Relaxed structures from a DFT study of Au on Rh's site at the top of the slip by 1/6[11-2] on (111) in Rh (Fm-3m)

They can include metastable forms and reference structures, such as a clean host or a free molecule. Learned potentials proposed many of the starting structures, and made any amorphous part.

A guest at one site (AuRh119), relaxed in r2SCAN with the slip held:
120
Lattice="8.0634 -4.6554 0 0 9.3109 0 -0.5913 1.2104 22.0072" pbc="T T T"
Rh 5.376 -1.552 1.065
Rh 1.344 0.776 1.063
Rh 4.032 0.776 1.064
Rh 6.72 0.775 1.066
Rh 0 3.103 1.064
Rh 2.687 3.104 1.065
Rh 5.375 3.103 1.064
Rh 1.344 5.432 1.065
Rh 4.031 5.432 1.064
Rh 6.72 5.431 1.064
Rh -0.001 7.759 1.064
Rh 2.688 7.76 1.063
Rh 4.031 -0.777 3.255
Rh 6.717 -0.775 3.262
Rh -0.001 1.553 3.254
Rh 2.687 1.551 3.256
Rh 5.376 1.553 3.254
Rh 1.343 3.88 3.255
Rh 4.033 3.88 3.255
Rh 6.722 3.881 3.261
Rh 0 6.207 3.256
Rh 2.688 6.206 3.262
Rh 5.376 6.207 3.256
Rh 1.345 8.534 3.254
Rh 2.688 0 5.448
Rh 5.378 0 5.449
Rh 1.343 2.328 5.449
Rh 4.033 2.328 5.447
Rh 6.719 2.325 5.45
Rh 2.689 4.657 5.449
Rh 5.373 4.656 5.449
Rh -0.005 9.308 5.442
Rh 6.72 -2.329 5.453
Rh 0.003 4.654 5.451
Rh 1.343 6.984 5.452
Rh 4.032 6.986 5.451
Rh 5.38 -1.552 7.641
Rh 1.322 0.763 7.601
Rh 4.049 0.764 7.615
Rh 6.724 0.775 7.64
Rh 0.006 3.102 7.649
Rh 2.685 3.125 7.614
Rh 5.37 3.1 7.645
Rh 1.346 5.435 7.641
Rh 4.033 5.436 7.639
Rh 6.717 5.428 7.639
Rh -0.004 7.758 7.639
Rh 2.689 7.765 7.649
Rh 4.048 -0.819 9.836
Rh 6.714 -0.774 9.833
Rh -0.038 1.553 9.829
Rh 5.417 1.553 9.835
Rh 1.316 3.915 9.836
Rh 4.054 3.916 9.835
Rh 6.719 3.879 9.828
Rh 0.001 6.208 9.829
Rh 2.687 6.201 9.832
Rh 5.377 6.208 9.829
Rh 1.326 8.501 9.83
Au 2.697 1.557 9.864
Rh 4.789 -1.9 12.122
Rh 7.474 -1.89 12.116
Rh 0.755 0.437 12.109
Rh 6.127 0.435 12.118
Rh 4.779 2.759 12.116
Rh 7.471 2.762 12.114
Rh 0.749 5.096 12.123
Rh 3.44 5.09 12.117
Rh 6.128 5.089 12.114
Rh 2.1 7.419 12.116
Rh 3.454 0.408 12.172
Rh 2.081 2.787 12.172
Rh 7.471 -3.446 14.299
Rh 3.442 -1.122 14.31
Rh 6.129 -1.119 14.303
Rh 2.095 1.209 14.307
Rh 4.789 1.212 14.311
Rh 7.47 1.212 14.303
Rh 0.75 3.541 14.311
Rh 3.444 3.541 14.312
Rh 6.128 3.538 14.299
Rh 2.095 5.867 14.302
Rh 4.784 5.864 14.303
Rh 0.751 8.194 14.299
Rh 6.129 -2.67 16.492
Rh 2.095 -0.342 16.494
Rh 4.786 -0.342 16.495
Rh 7.473 -0.341 16.49
Rh 0.751 1.986 16.495
Rh 3.44 1.986 16.497
Rh 6.129 1.987 16.495
Rh 2.096 4.315 16.496
Rh 4.785 4.315 16.495
Rh 7.471 4.314 16.49
Rh 0.752 6.643 16.492
Rh 3.441 6.642 16.491
Rh 4.784 -1.894 18.686
Rh 7.471 -1.893 18.685
Rh 0.752 0.434 18.685
Rh 3.44 0.434 18.687
Rh 6.128 0.435 18.689
Rh 2.096 2.762 18.688
Rh 4.785 2.762 18.686
Rh 7.472 2.763 18.686
Rh 0.752 5.091 18.685
Rh 3.441 5.089 18.689
Rh 6.129 5.09 18.687
Rh 2.097 7.417 18.687
Rh 7.472 -3.445 20.879
Rh 3.441 -1.118 20.879
Rh 6.129 -1.117 20.879
Rh 2.096 1.21 20.878
Rh 4.784 1.21 20.881
Rh 7.472 1.211 20.88
Rh 0.753 3.539 20.878
Rh 3.44 3.538 20.879
Rh 6.128 3.538 20.88
Rh 2.096 5.866 20.88
Rh 4.785 5.866 20.88
Rh 0.753 8.193 20.88

A guest at one site (AuRh119), relaxed in r2SCAN with the slip held:
120
Lattice="8.0634 -4.6554 0 0 9.3109 0 -0.5913 1.2104 22.0072" pbc="T T T"
Rh 5.374 -1.551 1.067
Rh 1.344 0.776 1.06
Rh 4.033 0.777 1.06
Rh 6.72 0.776 1.063
Rh -0.001 3.104 1.06
Rh 2.689 3.104 1.06
Rh 5.378 3.105 1.067
Rh 1.344 5.429 1.067
Rh 4.032 5.431 1.062
Rh 6.719 5.432 1.06
Rh 0 7.758 1.059
Rh 2.688 7.757 1.059
Rh -0.002 1.553 3.249
Rh 2.689 1.552 3.25
Rh 1.344 8.534 3.249
Rh 4.034 -0.776 3.254
Rh 6.721 -0.776 3.257
Rh 5.375 1.551 3.257
Rh 1.344 3.881 3.255
Rh 4.03 3.879 3.257
Rh 6.717 3.878 3.254
Rh -0.001 6.208 3.256
Rh 2.689 6.208 3.256
Rh 5.376 6.206 3.256
Rh 2.709 -0.012 5.416
Rh 1.344 2.354 5.415
Rh -0.024 9.297 5.411
Rh 6.726 -2.33 5.456
Rh 5.379 -0.004 5.451
Rh 4.026 2.324 5.457
Rh 6.716 2.325 5.451
Rh 0.001 4.66 5.451
Rh 2.687 4.661 5.451
Rh 5.372 4.653 5.451
Rh 1.345 6.989 5.456
Rh 4.037 6.982 5.451
Rh 5.377 -1.551 7.65
Au 1.338 0.773 7.642
Rh 6.72 0.774 7.647
Rh 5.376 3.104 7.648
Rh 1.345 5.432 7.649
Rh 4.031 5.433 7.646
Rh 6.678 5.432 7.647
Rh -0.021 7.723 7.647
Rh 4.071 0.778 7.651
Rh -0.016 3.137 7.65
Rh 2.709 3.136 7.651
Rh 2.709 7.729 7.651
Rh 4.027 -0.771 9.836
Rh 6.716 -0.777 9.841
Rh 5.382 1.556 9.836
Rh 1.346 3.873 9.836
Rh 4.038 3.883 9.837
Rh 6.723 3.881 9.827
Rh -0.002 6.201 9.837
Rh 2.685 6.205 9.841
Rh 5.369 6.209 9.836
Rh -0.017 1.564 9.879
Rh 2.704 1.561 9.881
Rh 1.347 8.514 9.88
Rh 4.786 -1.892 12.117
Rh 7.469 -1.892 12.126
Rh 0.757 0.438 12.128
Rh 3.443 0.429 12.129
Rh 6.127 0.437 12.118
Rh 2.092 2.766 12.13
Rh 4.78 2.761 12.115
Rh 7.473 2.762 12.113
Rh 0.754 5.091 12.118
Rh 3.442 5.087 12.118
Rh 6.129 5.091 12.112
Rh 2.097 7.414 12.125
Rh 7.471 -3.446 14.305
Rh 3.44 -1.119 14.303
Rh 6.128 -1.116 14.301
Rh 2.098 1.211 14.307
Rh 4.785 1.211 14.302
Rh 7.472 1.211 14.299
Rh 0.751 3.539 14.303
Rh 3.442 3.539 14.302
Rh 6.128 3.538 14.297
Rh 2.097 5.865 14.302
Rh 4.785 5.866 14.299
Rh 0.751 8.192 14.304
Rh 6.127 -2.669 16.49
Rh 2.097 -0.342 16.491
Rh 4.784 -0.341 16.494
Rh 7.472 -0.34 16.49
Rh 0.753 1.987 16.493
Rh 3.442 1.987 16.491
Rh 6.129 1.986 16.489
Rh 2.096 4.313 16.493
Rh 4.784 4.314 16.49
Rh 7.471 4.314 16.49
Rh 0.753 6.641 16.491
Rh 3.441 6.641 16.491
Rh 4.785 -1.893 18.685
Rh 7.472 -1.893 18.682
Rh 0.752 0.434 18.683
Rh 3.441 0.434 18.686
Rh 6.128 0.435 18.685
Rh 2.096 2.762 18.683
Rh 4.785 2.762 18.685
Rh 7.472 2.762 18.684
Rh 0.753 5.091 18.685
Rh 3.441 5.09 18.685
Rh 6.128 5.09 18.684
Rh 2.097 7.417 18.684
Rh 7.472 -3.445 20.876
Rh 3.441 -1.118 20.878
Rh 6.129 -1.118 20.876
Rh 2.096 1.211 20.875
Rh 4.785 1.21 20.878
Rh 7.473 1.211 20.878
Rh 0.753 3.538 20.876
Rh 3.44 3.538 20.876
Rh 6.128 3.538 20.877
Rh 2.096 5.866 20.878
Rh 4.784 5.865 20.878
Rh 0.752 8.194 20.875

A guest at one site (AuRh119), relaxed in r2SCAN with the slip held:
120
Lattice="8.0634 -4.6554 0 0 9.3109 0 -0.5913 1.2104 22.0072" pbc="T T T"
Rh 5.376 -1.553 1.062
Rh 1.344 0.775 1.054
Rh 4.033 0.775 1.059
Rh 6.721 0.776 1.062
Rh -0.001 3.104 1.055
Rh 2.689 3.104 1.055
Rh 5.375 3.102 1.062
Rh 1.344 5.433 1.059
Rh 4.03 5.431 1.062
Rh 6.718 5.431 1.059
Rh -0.001 7.76 1.062
Rh 2.689 7.76 1.062
Rh -0.021 1.539 3.22
Rh 2.709 1.54 3.22
Rh 1.344 3.905 3.22
Rh 4.037 -0.778 3.256
Rh 6.724 -0.779 3.26
Rh 5.379 1.548 3.256
Rh 4.028 3.877 3.261
Rh 6.714 3.878 3.255
Rh 0 6.212 3.256
Rh 2.687 6.212 3.256
Rh 5.372 6.204 3.255
Rh 1.344 8.54 3.26
Rh 6.681 -2.327 5.457
Rh 2.708 -0.035 5.457
Rh 5.376 0 5.458
Au 1.343 2.327 5.456
Rh 4.07 2.328 5.458
Rh 6.719 2.328 5.458
Rh -0.02 4.69 5.457
Rh 2.707 4.69 5.458
Rh 5.376 4.655 5.457
Rh 1.344 6.983 5.458
Rh 4.033 6.983 5.458
Rh -0.019 9.277 5.458
Rh 6.724 5.434 7.65
Rh 5.372 -1.548 7.655
Rh 1.344 0.752 7.691
Rh 4.027 0.778 7.65
Rh 6.714 0.777 7.655
Rh -0.02 3.115 7.691
Rh 2.711 3.117 7.691
Rh 5.379 3.107 7.655
Rh 1.343 5.427 7.65
Rh 4.036 5.433 7.655
Rh 0.001 7.754 7.655
Rh 2.687 7.754 7.656
Rh 4.031 -0.776 9.837
Rh 6.72 -0.774 9.841
Rh 2.689 1.549 9.847
Rh -0.004 1.55 9.847
Rh 5.375 1.554 9.838
Rh 1.342 3.881 9.847
Rh 4.032 3.88 9.84
Rh 6.721 3.879 9.837
Rh -0.001 6.207 9.837
Rh 2.69 6.206 9.838
Rh 5.376 6.208 9.837
Rh 1.346 8.534 9.84
Rh 4.785 -1.894 12.116
Rh 7.471 -1.893 12.122
Rh 0.752 0.433 12.121
Rh 3.441 0.434 12.119
Rh 6.129 0.434 12.113
Rh 2.096 2.762 12.122
Rh 4.785 2.763 12.117
Rh 7.472 2.763 12.116
Rh 0.753 5.09 12.12
Rh 3.441 5.091 12.117
Rh 6.128 5.09 12.116
Rh 2.096 7.418 12.113
Rh 7.471 -3.446 14.299
Rh 3.44 -1.117 14.297
Rh 6.127 -1.117 14.299
Rh 2.097 1.21 14.3
Rh 4.784 1.211 14.3
Rh 7.472 1.21 14.297
Rh 0.753 3.538 14.301
Rh 3.441 3.538 14.298
Rh 6.128 3.538 14.298
Rh 2.097 5.866 14.3
Rh 4.784 5.866 14.299
Rh 0.753 8.193 14.3
Rh 6.128 -2.669 16.488
Rh 2.097 -0.342 16.489
Rh 4.784 -0.342 16.489
Rh 7.473 -0.341 16.487
Rh 0.752 1.986 16.487
Rh 3.441 1.986 16.489
Rh 6.129 1.986 16.489
Rh 2.096 4.314 16.487
Rh 4.784 4.314 16.488
Rh 7.472 4.314 16.488
Rh 0.753 6.642 16.489
Rh 3.44 6.642 16.489
Rh 4.784 -1.894 18.682
Rh 7.472 -1.894 18.681
Rh 0.753 0.435 18.68
Rh 3.441 0.434 18.683
Rh 6.129 0.434 18.68
Rh 2.097 2.762 18.68
Rh 4.785 2.762 18.683
Rh 7.472 2.763 18.683
Rh 0.753 5.09 18.681
Rh 3.44 5.09 18.681
Rh 6.127 5.09 18.682
Rh 2.096 7.418 18.682
Rh 7.472 -3.446 20.872
Rh 3.44 -1.118 20.875
Rh 6.127 -1.117 20.872
Rh 2.097 1.209 20.872
Rh 4.782 1.211 20.88
Rh 7.471 1.211 20.872
Rh 0.753 3.538 20.873
Rh 3.442 3.539 20.872
Rh 6.129 3.538 20.875
Rh 2.097 5.867 20.873
Rh 4.786 5.867 20.879
Rh 0.752 8.192 20.879

A guest at one site (AuRh119), relaxed in r2SCAN with the slip held:
120
Lattice="8.0634 -4.6554 0 0 9.3109 0 -0.5913 1.2104 22.0072" pbc="T T T"
Rh 1.323 0.763 1.026
Rh 4.052 0.764 1.026
Rh 2.688 3.128 1.025
Rh 5.381 -1.553 1.061
Rh 6.724 0.772 1.061
Rh 0.005 3.101 1.066
Rh 5.371 3.101 1.066
Rh 1.345 5.436 1.06
Rh 4.031 5.436 1.06
Rh 6.715 5.428 1.06
Rh -0.005 7.758 1.06
Rh 2.688 7.764 1.065
Rh 4.052 -0.811 3.262
Rh 6.719 -0.776 3.262
Rh -0.041 1.551 3.261
Au 2.689 1.553 3.263
Rh 5.417 1.552 3.262
Rh 1.324 3.914 3.262
Rh 4.052 3.915 3.262
Rh 6.72 3.879 3.262
Rh 0 6.207 3.262
Rh 2.688 6.207 3.262
Rh 5.376 6.207 3.262
Rh 1.323 8.5 3.261
Rh 6.716 -2.324 5.464
Rh 2.688 -0.026 5.499
Rh 5.371 0.003 5.459
Rh 1.323 2.34 5.499
Rh 4.053 2.34 5.5
Rh 6.723 2.331 5.464
Rh -0.006 4.657 5.463
Rh 2.688 4.65 5.459
Rh 5.381 4.657 5.464
Rh 1.345 6.979 5.464
Rh 4.031 6.978 5.464
Rh 0.004 9.314 5.459
Rh 5.374 -1.552 7.654
Rh 1.343 0.776 7.661
Rh 4.033 0.775 7.661
Rh 6.718 0.777 7.655
Rh -0.002 3.105 7.658
Rh 2.687 3.105 7.662
Rh 5.378 3.105 7.658
Rh 1.342 5.43 7.654
Rh 4.032 5.429 7.655
Rh 6.72 5.433 7.655
Rh 0.002 7.759 7.654
Rh 2.688 7.756 7.657
Rh 4.032 -0.777 9.84
Rh 6.719 -0.778 9.832
Rh -0.001 1.552 9.839
Rh 2.688 1.552 9.839
Rh 5.377 1.552 9.84
Rh 1.343 3.881 9.84
Rh 4.032 3.881 9.84
Rh 6.721 3.881 9.833
Rh 0 6.207 9.837
Rh 2.686 6.207 9.833
Rh 5.375 6.208 9.838
Rh 1.344 8.534 9.84
Rh 4.784 -1.894 12.115
Rh 7.472 -1.893 12.114
Rh 0.752 0.434 12.116
Rh 3.44 0.434 12.116
Rh 6.129 0.435 12.117
Rh 2.097 2.762 12.117
Rh 4.785 2.763 12.115
Rh 7.472 2.762 12.114
Rh 0.752 5.091 12.115
Rh 3.441 5.09 12.116
Rh 6.128 5.089 12.114
Rh 2.097 7.417 12.115
Rh 7.471 -3.445 14.296
Rh 3.441 -1.118 14.297
Rh 6.129 -1.117 14.297
Rh 2.096 1.21 14.295
Rh 4.784 1.21 14.297
Rh 7.472 1.211 14.298
Rh 0.753 3.538 14.295
Rh 3.44 3.538 14.295
Rh 6.128 3.538 14.297
Rh 2.097 5.866 14.297
Rh 4.785 5.866 14.298
Rh 0.752 8.193 14.296
Rh 6.128 -2.669 16.487
Rh 2.096 -0.341 16.484
Rh 4.785 -0.341 16.487
Rh 7.472 -0.342 16.485
Rh 0.753 1.986 16.485
Rh 3.44 1.986 16.484
Rh 6.129 1.986 16.487
Rh 2.096 4.314 16.485
Rh 4.784 4.314 16.485
Rh 7.472 4.314 16.486
Rh 0.753 6.642 16.487
Rh 3.44 6.642 16.486
Rh 4.784 -1.893 18.68
Rh 7.471 -1.892 18.677
Rh 0.752 0.433 18.677
Rh 3.44 0.433 18.677
Rh 6.127 0.436 18.685
Rh 2.097 2.762 18.677
Rh 4.785 2.763 18.677
Rh 7.472 2.762 18.68
Rh 0.752 5.09 18.677
Rh 3.441 5.091 18.677
Rh 6.13 5.091 18.684
Rh 2.097 7.416 18.684
Rh 7.47 -3.446 20.871
Rh 3.441 -1.116 20.874
Rh 6.129 -1.119 20.874
Rh 2.097 1.209 20.867
Rh 4.786 1.21 20.871
Rh 7.474 1.21 20.874
Rh 0.751 3.539 20.868
Rh 3.441 3.539 20.867
Rh 6.127 3.537 20.874
Rh 2.097 5.867 20.871
Rh 4.783 5.866 20.874
Rh 0.751 8.195 20.874

A guest at one site (AuRh119), relaxed in r2SCAN with the slip held:
120
Lattice="8.0634 -4.6554 0 0 9.3109 0 -0.5913 1.2104 22.0072" pbc="T T T"
Rh 5.376 -1.552 1.067
Au 1.344 0.775 1.067
Rh 4.072 0.776 1.067
Rh 6.72 0.776 1.067
Rh -0.02 3.138 1.067
Rh 2.708 3.138 1.067
Rh 5.376 3.104 1.067
Rh 1.344 5.431 1.067
Rh 4.032 5.432 1.067
Rh 6.679 5.431 1.067
Rh -0.02 7.725 1.067
Rh 2.708 7.724 1.067
Rh 4.026 -0.773 3.263
Rh 6.714 -0.775 3.268
Rh -0.021 1.564 3.303
Rh 2.71 1.565 3.303
Rh 5.38 1.555 3.268
Rh 1.344 3.874 3.263
Rh 4.037 3.881 3.268
Rh 6.724 3.882 3.264
Rh 0.001 6.202 3.268
Rh 2.687 6.202 3.268
Rh 5.372 6.211 3.268
Rh 1.344 8.51 3.304
Rh 6.718 -2.328 5.466
Rh 2.689 -0.001 5.469
Rh 5.375 0.001 5.463
Rh 1.344 2.329 5.47
Rh 4.033 2.329 5.465
Rh 6.721 2.328 5.463
Rh -0.001 4.654 5.462
Rh 2.689 4.654 5.463
Rh 5.376 4.657 5.463
Rh 1.344 6.981 5.465
Rh 4.03 6.983 5.463
Rh -0.001 9.311 5.47
Rh 5.378 -1.553 7.649
Rh 5.373 3.102 7.649
Rh 1.344 5.433 7.649
Rh 1.344 0.776 7.656
Rh 4.033 0.775 7.657
Rh 6.72 0.776 7.654
Rh 0 3.105 7.656
Rh 2.688 3.105 7.657
Rh 4.032 5.431 7.654
Rh 6.718 5.43 7.657
Rh -0.001 7.758 7.656
Rh 2.689 7.759 7.656
Rh 4.031 -0.776 9.837
Rh 6.719 -0.776 9.834
Rh 0.001 1.552 9.837
Rh 2.688 1.552 9.836
Rh 5.376 1.553 9.835
Rh 1.343 3.879 9.836
Rh 4.033 3.88 9.836
Rh 6.721 3.88 9.837
Rh 0 6.206 9.835
Rh 2.687 6.206 9.834
Rh 5.375 6.208 9.834
Rh 1.344 8.535 9.835
Rh 4.784 -1.893 12.113
Rh 7.472 -1.894 12.111
Rh 0.752 0.435 12.111
Rh 3.441 0.435 12.115
Rh 6.129 0.435 12.112
Rh 2.097 2.762 12.112
Rh 4.784 2.762 12.113
Rh 7.472 2.762 12.113
Rh 0.753 5.09 12.113
Rh 3.441 5.09 12.112
Rh 6.128 5.09 12.113
Rh 2.097 7.418 12.112
Rh 7.472 -3.445 14.293
Rh 3.441 -1.118 14.295
Rh 6.128 -1.117 14.293
Rh 2.097 1.21 14.293
Rh 4.785 1.21 14.295
Rh 7.472 1.211 14.295
Rh 0.753 3.538 14.293
Rh 3.44 3.538 14.293
Rh 6.128 3.538 14.295
Rh 2.096 5.867 14.295
Rh 4.784 5.866 14.295
Rh 0.753 8.194 14.293
Rh 6.127 -2.668 16.481
Rh 2.096 -0.343 16.481
Rh 4.783 -0.341 16.489
Rh 7.471 -0.341 16.481
Rh 0.753 1.987 16.481
Rh 3.442 1.987 16.481
Rh 6.128 1.986 16.484
Rh 2.098 4.315 16.482
Rh 4.786 4.315 16.489
Rh 7.472 4.313 16.481
Rh 0.752 6.64 16.488
Rh 3.44 6.641 16.484
Rh 4.785 -1.894 18.679
Rh 7.471 -1.893 18.672
Rh 0.753 0.433 18.672
Rh 3.442 0.434 18.676
Rh 6.13 0.435 18.679
Rh 2.098 2.762 18.672
Rh 4.784 2.761 18.679
Rh 7.471 2.764 18.679
Rh 0.753 5.092 18.676
Rh 3.439 5.09 18.679
Rh 6.126 5.089 18.676
Rh 2.098 7.419 18.679
Rh 7.45 -3.457 20.838
Rh 2.117 1.199 20.838
Rh 0.753 3.563 20.838
Rh 3.446 -1.119 20.873
Rh 6.133 -1.12 20.878
Rh 4.789 1.207 20.873
Rh 7.473 1.215 20.873
Rh 3.436 3.535 20.878
Rh 6.123 3.537 20.873
Rh 2.096 5.87 20.873
Rh 4.78 5.863 20.873
Rh 0.753 8.199 20.878
